Relaxed structures: P-3m1 MgI2(0001) on I222 Ag2BaSnS4(100)

4 cells of MgI2(0001) on 1 of Ag2BaSnS4(100), with [1-100] along [010]; the film is strained by −0.7% and −2.7% in the plane and +1.1% along its normal. The learned potential PET-MAD placed the film on the substrate, for up to three pairs of terminations. DFT then relaxed up to 6 Å on each side of the interface, with the rest of the substrate held and the rest of the film rigid, and the same atoms of each slab alone.

The interface (14 Ag, 7 Ba, 24 I, 12 Mg, 28 S and 7 Sn atoms), relaxed in r2SCAN+rVV10:
92
Lattice="7.1502 0 0 0 8.0893 0 0 0 57.6" pbc="T T F"
S 4.952 1.542 7.045
S 2.196 6.558 7.04
Sn 3.574 0.003 8.229
Ag 6.948 1.439 8.537
Ag 0.205 6.648 8.539
Ba 3.572 4.049 8.599
S 2.067 1.328 9.662
S 5.077 6.768 9.664
S 5.689 2.674 10.556
S 1.454 5.421 10.559
Ag 3.514 1.654 11.8
Ag 3.631 6.452 11.797
Sn 7.149 4.045 11.853
Ba 0 0.001 11.957
S 1.391 2.666 13.259
S 5.759 5.423 13.259
S 4.966 1.379 13.9
S 2.184 6.71 13.9
Sn 3.575 0 15.291
Ag 0 2.521 15.291
Ba 3.575 4.045 15.291
Ag 0 5.568 15.291
S 2.184 1.379 16.681
S 4.966 6.71 16.681
S 5.759 2.666 17.323
S 1.391 5.423 17.323
Ba 0 0 18.713
Ag 3.575 1.523 18.713
Sn 0 4.045 18.713
Ag 3.575 6.566 18.713
S 1.391 2.666 20.104
S 5.759 5.423 20.104
S 4.966 1.379 20.745
S 2.184 6.71 20.745
Sn 3.575 0 22.136
Ag 0 2.521 22.136
Ba 3.575 4.045 22.136
Ag 0 5.568 22.136
S 2.184 1.379 23.526
S 4.966 6.71 23.526
S 5.759 2.666 24.168
S 1.391 5.423 24.168
Ba 0 0 25.451
Ag 3.624 1.909 25.611
Sn 0 4.044 25.566
Ag 3.526 6.179 25.61
S 1.468 2.696 26.884
S 5.683 5.394 26.883
S 5.083 1.366 27.753
S 2.069 6.725 27.753
Ag 0.167 1.433 28.881
Ba 3.576 4.045 28.917
Ag 6.985 6.656 28.88
Sn 3.576 0.001 29.134
S 2.167 1.5 30.337
S 4.986 6.591 30.336
I 7.1 1.989 33.391
I 3.549 4.016 33.356
I 7.139 6.042 33.388
I 3.542 8.059 33.465
Mg 4.743 1.986 35.101
Mg 1.156 4.02 35.072
Mg 4.746 6.046 35.087
Mg 1.17 8.063 35.104
I 2.355 2.016 36.783
I 5.928 4.021 36.771
I 2.363 6.024 36.785
I 5.951 8.059 36.797
I 0.004 2 40.342
I 3.579 4.022 40.342
I 0.004 6.045 40.342
I 3.579 8.067 40.342
Mg 4.773 2.001 42.031
Mg 1.198 4.024 42.031
Mg 4.773 6.046 42.031
Mg 1.198 8.068 42.031
I 2.391 2 43.719
I 5.966 4.022 43.719
I 2.391 6.045 43.719
I 5.966 8.067 43.719
I 0.018 1.995 47.244
I 3.593 4.017 47.244
I 0.018 6.039 47.244
I 3.593 8.062 47.244
Mg 4.787 1.995 48.925
Mg 1.212 4.017 48.925
Mg 4.787 6.04 48.925
Mg 1.212 8.062 48.925
I 2.408 1.995 50.603
I 5.983 4.017 50.603
I 2.408 6.039 50.603
I 5.983 8.062 50.603

The strained slab of P-3m1 MgI2(0001) alone (24 I and 12 Mg atoms), relaxed in r2SCAN+rVV10:
36
Lattice="7.1502 0 0 0 8.0893 0 0 0 30.24" pbc="T T F"
I 7.135 2.003 6.545
I 3.56 4.026 6.545
I 7.135 6.048 6.545
I 3.56 8.07 6.545
Mg 4.755 2.004 8.225
Mg 1.18 4.027 8.225
Mg 4.755 6.049 8.225
Mg 1.18 8.071 8.225
I 2.374 2.003 9.909
I 5.949 4.026 9.909
I 2.374 6.048 9.909
I 5.949 8.07 9.909
I 0.003 2.005 13.435
I 3.579 4.027 13.435
I 0.003 6.05 13.435
I 3.579 8.072 13.435
Mg 4.773 2.006 15.123
Mg 1.198 4.028 15.123
Mg 4.773 6.051 15.123
Mg 1.198 8.073 15.123
I 2.391 2.005 16.811
I 5.966 4.027 16.811
I 2.391 6.05 16.811
I 5.966 8.072 16.811
I 0.018 2 20.336
I 3.593 4.022 20.336
I 0.018 6.044 20.336
I 3.593 8.066 20.336
Mg 4.787 2 22.018
Mg 1.212 4.022 22.018
Mg 4.787 6.044 22.018
Mg 1.212 8.067 22.018
I 2.408 1.999 23.695
I 5.983 4.022 23.695
I 2.408 6.044 23.695
I 5.983 8.066 23.695
